Relaxed structures: amorphous C at 2.834 g/cm³

A learned potential made each cell by melting and quenching, and DFT then relaxed it at 0 K.

A cell of the glass, at a fixed density (C100), relaxed in r2SCAN+rVV10:
100
Lattice="8.8949 0 0 0 8.8949 0 0 0 8.8949" pbc="T T T"
C 2.201 2.403 0.121
C 8.435 6.196 0.448
C 2.932 1.184 0.638
C 1.077 2.862 0.845
C 6.88 4.145 0.848
C 5.746 1.84 0.942
C 0.525 0.387 0.994
C 5.56 3.403 0.984
C 0.81 4.263 0.972
C 4.737 8.611 1.119
C 6.27 8.265 1.196
C 4.361 1.224 1.338
C 3.885 6.376 1.252
C 0.163 1.884 1.359
C 1.994 0.301 1.461
C 3.809 7.692 1.753
C 7.914 2.273 2.108
C 7.691 3.787 2.107
C 8.389 6.089 2.121
C 8.586 8.664 2.123
C 6.675 1.407 2.21
C 0.046 4.642 2.171
C 3.253 5.536 2.203
C 4.767 3.48 2.317
C 7.098 8.751 2.328
C 3.409 4.14 2.397
C 4.397 1.959 2.636
C 6.937 5.894 2.709
C 1.996 8.87 2.974
C 2.615 6.318 3.117
C 3.1 7.776 3.106
C 2.62 3.35 3.181
C 6.983 4.505 3.237
C 0.538 8.316 3.311
C 5.593 1.494 3.353
C 6.052 6.713 3.359
C 0.351 6.784 3.483
C 3.327 2.167 3.633
C 5.666 3.907 3.598
C 0.588 4.547 3.597
C 6.479 8.13 3.653
C 1.362 3.317 3.784
C 1.49 5.83 3.915
C 2.3 1.119 4.016
C 5.38 0.199 4.187
C 1.081 2.019 4.223
C 5.084 6.155 4.322
C 5.621 2.606 4.359
C 4.89 4.827 4.429
C 8.16 4.831 4.43
C 3.954 8.273 4.448
C 8.705 1.513 4.521
C 8.744 8.871 4.629
C 8.331 6.539 4.683
C 7.475 7.852 4.755
C 4.18 2.597 4.911
C 3.002 0.381 5.229
C 4.367 7.043 5.206
C 4.04 4.09 5.373
C 1.865 5.59 5.373
C 6.372 2.154 5.542
C 7.885 2.304 5.473
C 7.857 3.916 5.542
C 5.54 0.796 5.635
C 4.033 1.393 5.857
C 2.762 4.561 5.895
C 0.513 8.458 5.944
C 0.066 6.878 6.101
C 6.945 7.813 6.165
C 1.963 8.746 6.242
C 1.091 5.927 6.429
C 4.238 6.557 6.523
C 6.975 4.285 6.569
C 6.097 8.74 6.576
C 4.083 5.06 6.701
C 6.258 2.957 6.845
C 8.214 1.675 6.925
C 7.763 6.856 7.045
C 8.853 0.473 7.091
C 2.101 3.962 7.101
C 3.725 1.832 7.279
C 7.148 5.431 7.449
C 1.233 5.042 7.563
C 2.059 8.802 7.598
C 7.2 2.178 7.743
C 5.052 2.513 7.739
C 2.568 2.797 7.724
C 4.233 7.095 7.863
C 5.876 0.021 7.988
C 4.317 4.798 8.146
C 3.307 0.548 8.175
C 6.047 1.518 8.425
C 4.469 8.477 8.428
C 0.463 8.707 8.352
C 8.172 7.479 8.462
C 4.806 3.651 8.639
C 4.191 6.069 8.814
C 0.697 5.223 8.875
C 7.271 5.211 8.859
C 6.83 8.136 8.877

A cell of the glass, at a fixed density (C100), relaxed in r2SCAN+rVV10:
100
Lattice="8.8949 0 0 0 8.8949 0 0 0 8.8949" pbc="T T T"
C 8.452 5.683 0.237
C 5.796 0.075 0.268
C 1.617 0.855 0.307
C 6.064 1.43 0.547
C 2.824 1.807 0.521
C 3.505 6.358 0.511
C 7.335 6.364 0.703
C 2.127 8.43 0.726
C 0.35 2.827 0.76
C 5.005 6.817 0.987
C 0.499 1.416 1.174
C 5.158 8.31 1.297
C 3.982 3.673 1.421
C 5.54 4.242 1.418
C 0.398 5.207 1.351
C 3.531 2.165 1.635
C 0.774 3.901 1.552
C 2.937 5.876 1.786
C 8.664 0.558 1.992
C 6.172 1.347 2.034
C 5.499 5.827 2.11
C 1.967 8.244 2.209
C 6.976 6.096 2.287
C 6.627 3.744 2.403
C 3.1 4.496 2.365
C 5.071 0.4 2.48
C 7.372 0.536 2.462
C 0.788 6 2.578
C 2.152 6.796 2.56
C 0.53 8.451 2.748
C 3.822 1.284 2.807
C 1.605 3.76 2.776
C 7.486 4.693 2.843
C 6.527 2.441 2.925
C 2.735 0.288 3.273
C 0.012 7.072 3.297
C 7.406 7.02 3.528
C 1.132 2.479 3.631
C 1.089 4.906 3.599
C 4.778 5.952 3.701
C 7.066 8.557 3.686
C 3.642 4.812 3.766
C 5.54 8.79 3.843
C 1.784 1.144 4.118
C 8.533 4.368 4.062
C 2.274 6.908 4.066
C 4.119 2.077 4.171
C 8.866 2.859 4.244
C 0.652 0.012 4.266
C 6.574 2.089 4.307
C 4.647 7.636 4.322
C 4.383 3.588 4.372
C 3.194 8.049 4.397
C 2.347 5.438 4.465
C 0.89 7.333 4.547
C 5.396 1.269 4.713
C 8.154 0.328 4.773
C 7.892 1.914 4.953
C 5.483 5.535 4.986
C 6.92 6.126 4.97
C 2.89 1.779 5.081
C 5.381 4.047 5.218
C 7.915 5.044 5.255
C 2.033 5.41 5.93
C 0.846 6.549 5.93
C 4.707 7.637 5.891
C 2.415 2.867 6.082
C 3.366 8.34 6.093
C 8.068 0.106 6.333
C 3.587 1.002 6.3
C 5.242 1.069 6.258
C 4.757 6.208 6.334
C 6.053 3.583 6.433
C 1.615 4.058 6.42
C 7.142 6.634 6.441
C 8.457 5.862 6.46
C 7.778 1.637 6.553
C 5.63 8.522 6.61
C 7.015 8.093 6.799
C 1.238 7.564 6.899
C 6.211 2.151 6.975
C 3.218 5.947 6.96
C 2.964 2.171 7.089
C 0.475 8.655 7.07
C 5.972 5.933 7.343
C 2.675 7.436 7.271
C 8.855 1.908 7.549
C 0.789 4.159 7.546
C 6.079 4.482 7.556
C 8.873 5.303 7.794
C 0.777 0.859 7.898
C 6.14 8.137 8.054
C 0.277 3.052 8.304
C 3.106 2.689 8.37
C 3.396 5.267 8.35
C 6.11 2.419 8.511
C 6.087 6.731 8.697
C 6.014 3.833 8.799
C 3.472 3.975 8.848
C 2.786 7.568 8.817

A cell of the glass, at a fixed density (C100), relaxed in r2SCAN+rVV10:
100
Lattice="8.8949 0 0 0 8.8949 0 0 0 8.8949" pbc="T T T"
C 1.983 5.145 0.343
C 3.407 5.149 0.345
C 7.713 3.931 0.569
C 6.259 7.619 0.713
C 3.818 0.796 0.775
C 2.641 8.558 0.825
C 3.156 2.237 0.867
C 6.76 4.799 0.943
C 4.237 6.241 1.039
C 1.632 1.863 1.057
C 0.389 6.862 1.165
C 7.47 2.687 1.266
C 1.412 5.996 1.34
C 1.57 0.448 1.552
C 6.128 2.316 1.609
C 3.248 7.376 1.713
C 3.79 3.206 1.904
C 5.197 3.35 1.868
C 6.423 7.012 1.926
C 4.595 0.446 2.047
C 0.916 2.746 2.061
C 5.996 4.593 2.192
C 5.287 5.95 2.231
C 5.817 1.064 2.273
C 8.386 2.368 2.394
C 0.451 0.087 2.469
C 8.183 0.937 2.498
C 2.248 6.373 2.536
C 0.064 7.519 2.485
C 4.035 8.206 2.649
C 2.963 3.993 2.72
C 1.597 3.628 2.866
C 7.472 7.135 2.999
C 6.919 0.67 3.245
C 7.088 4.395 3.424
C 3.174 5.349 3.423
C 1.138 6.912 3.448
C 4.565 6.012 3.552
C 7.736 2.95 3.718
C 7.768 5.771 3.67
C 1.204 0.379 3.865
C 4.284 7.513 3.946
C 6.874 8.209 4.02
C 0.908 4.156 4.1
C 0.353 5.693 4.13
C 1.712 8.064 4.304
C 6.907 1.718 4.406
C 5.432 8.219 4.515
C 1.149 1.696 4.554
C 0.031 2.981 4.596
C 6.824 5.209 4.717
C 5.296 5.291 4.681
C 2.93 5.18 5.017
C 3.03 7.79 5.04
C 4.943 0.403 5.233
C 5.595 1.666 5.246
C 1.626 4.437 5.409
C 4.328 4.694 5.448
C 7.619 8.51 5.361
C 7.718 0.948 5.463
C 1.948 2.011 5.603
C 0.567 5.572 5.676
C 2.856 6.506 5.871
C 3.633 0.011 5.976
C 7.799 5.213 5.967
C 8.739 2.975 6.166
C 1.407 3.191 6.349
C 2.836 1.206 6.445
C 5.42 2.381 6.472
C 1.449 6.554 6.522
C 7.778 7.746 6.581
C 8.134 1.636 6.706
C 7.821 3.984 6.823
C 7.64 6.422 6.781
C 4.434 4.897 6.914
C 3.972 6.273 6.876
C 6.353 3.355 7.185
C 4.006 1.925 7.335
C 6.704 1.874 7.495
C 3.851 8.431 7.515
C 1.749 0.703 7.561
C 0.183 0.855 7.659
C 1.32 7.172 7.723
C 4.53 7.169 7.667
C 1.75 3.143 7.833
C 5.543 4.482 7.82
C 8.204 8.431 8.038
C 7.877 5.972 8.142
C 6.069 0.789 8.24
C 8.467 4.499 8.249
C 2.346 8.312 8.162
C 4.52 0.754 8.255
C 3.299 2.927 8.263
C 4.048 4.232 8.26
C 1.188 1.786 8.45
C 1.127 4.327 8.47
C 8.888 7.145 8.619
C 6.289 5.552 8.655
C 6.87 8.681 8.763
C 5.287 6.737 8.881
